Relaxed structures: Pca21 ZrO2(100) on P-421m BaS3(001)

2 cells of ZrO2(100) on 1 of BaS3(001), with [01-1] along [100]; the film is strained by −4.1% and −4.5% in the plane and +3.4% along its normal. The learned potential PET-MAD placed the film on the substrate, for up to three pairs of terminations. DFT then relaxed up to 6 Å on each side of the interface, with the rest of the substrate held and the rest of the film rigid, and the same atoms of each slab alone.

The strained slab of Pca21 ZrO2(100) alone (56 O and 28 Zr atoms), relaxed in r2SCAN+rVV10:
84
Lattice="6.8689 0 0 0 6.8689 0 0 0 32" pbc="T T F"
O 0.016 2.783 6.686
O 0.551 6.186 6.771
O 4.647 0.681 6.99
O 2.844 4.002 7.079
Zr 0.793 4.394 7.542
Zr 6.824 1.036 7.646
Zr 3.774 5.823 7.805
Zr 3.761 2.3 8.024
O 1.916 1.47 8.266
O 5.261 4.732 8.296
O 5.606 2.081 9.085
O 2.26 5.469 9.126
O 3.872 0.406 9.376
O 0.477 3.828 9.447
O 0.094 6.868 9.633
O 3.536 3.158 9.878
Zr 2.03 0.484 10.303
Zr 5.545 3.898 10.341
Zr 5.395 0.659 10.76
Zr 1.977 4.092 10.784
O 1.274 2.076 11.241
O 4.72 5.515 11.184
O 5.307 2.482 11.837
O 1.849 5.934 11.82
O 3.604 0.734 12.026
O 0.163 4.18 12.022
O 6.417 0.385 12.611
O 2.983 3.82 12.611
Zr 0.258 2.365 13.097
Zr 3.692 5.799 13.097
Zr 3.836 2.221 13.466
Zr 0.402 5.655 13.466
O 1.856 1.511 13.953
O 5.29 4.945 13.953
O 5.651 2.127 14.573
O 2.216 5.561 14.573
O 3.935 0.408 14.714
O 0.501 3.842 14.714
O 3.573 3.226 15.336
O 0.139 6.66 15.336
Zr 2.119 0.504 15.821
Zr 5.553 3.938 15.821
Zr 5.411 0.647 16.192
Zr 1.976 4.082 16.192
O 1.267 2.103 16.678
O 4.701 5.537 16.678
O 5.319 2.466 17.299
O 1.885 5.901 17.299
O 3.6 0.75 17.438
O 0.166 4.185 17.438
O 6.417 0.385 18.061
O 2.983 3.82 18.061
Zr 0.258 2.365 18.546
Zr 3.692 5.799 18.546
Zr 3.836 2.221 18.916
Zr 0.402 5.655 18.916
O 1.856 1.511 19.402
O 5.29 4.945 19.402
O 5.65 2.12 19.984
O 2.216 5.554 19.984
O 3.922 0.412 20.218
O 0.488 3.846 20.218
O 3.592 3.281 20.752
O 0.158 6.715 20.752
Zr 2.101 0.493 21.285
Zr 5.535 3.927 21.285
Zr 5.419 0.623 21.635
Zr 1.984 4.057 21.635
O 1.415 2.127 22.201
O 4.849 5.562 22.201
O 5.345 2.41 22.637
O 1.911 5.844 22.637
O 3.639 0.679 23.094
O 0.204 4.113 23.094
O 6.661 0.438 23.435
O 3.227 3.872 23.435
Zr 0.223 2.279 24.097
Zr 3.658 5.713 24.097
Zr 3.777 2.242 24.344
Zr 0.343 5.677 24.344
O 1.921 2.081 25.115
O 5.356 5.515 25.115
O 5.489 2.321 25.322
O 2.055 5.755 25.322
